Relaxed point defects in FeNiNb2Si2 (I-42d)

Each is one defect in a periodic cell, named by the atoms that it adds and removes. Nearby atoms may have rearranged, and its site needn't be the most stable one. Unless it was free, the lattice is the bulk crystal's, which may come from another functional.

One interstitial He atom (Fe2HeNb4Ni2Si4), relaxed in r2SCAN with the lattice free:
13
Lattice="0.0084 5.6487 0 -5.6711 5.6403 0 14.1776 -14.1009 5.6493" pbc="T T T"
He -2.852 5.51 0.131
Fe -0.013 5.514 0.073
Ni -2.848 8.334 0.078
Nb 1.362 1.289 1.492
Nb -1.395 4.091 1.492
Si 1.349 4.083 1.51
Si -1.374 6.945 1.51
Fe 5.654 -2.95 2.893
Ni 2.819 -0.13 2.904
Si 9.885 -7.19 4.292
Si 7.095 -4.351 4.292
Nb 9.903 -4.336 4.309
Nb 7.085 -1.556 4.309
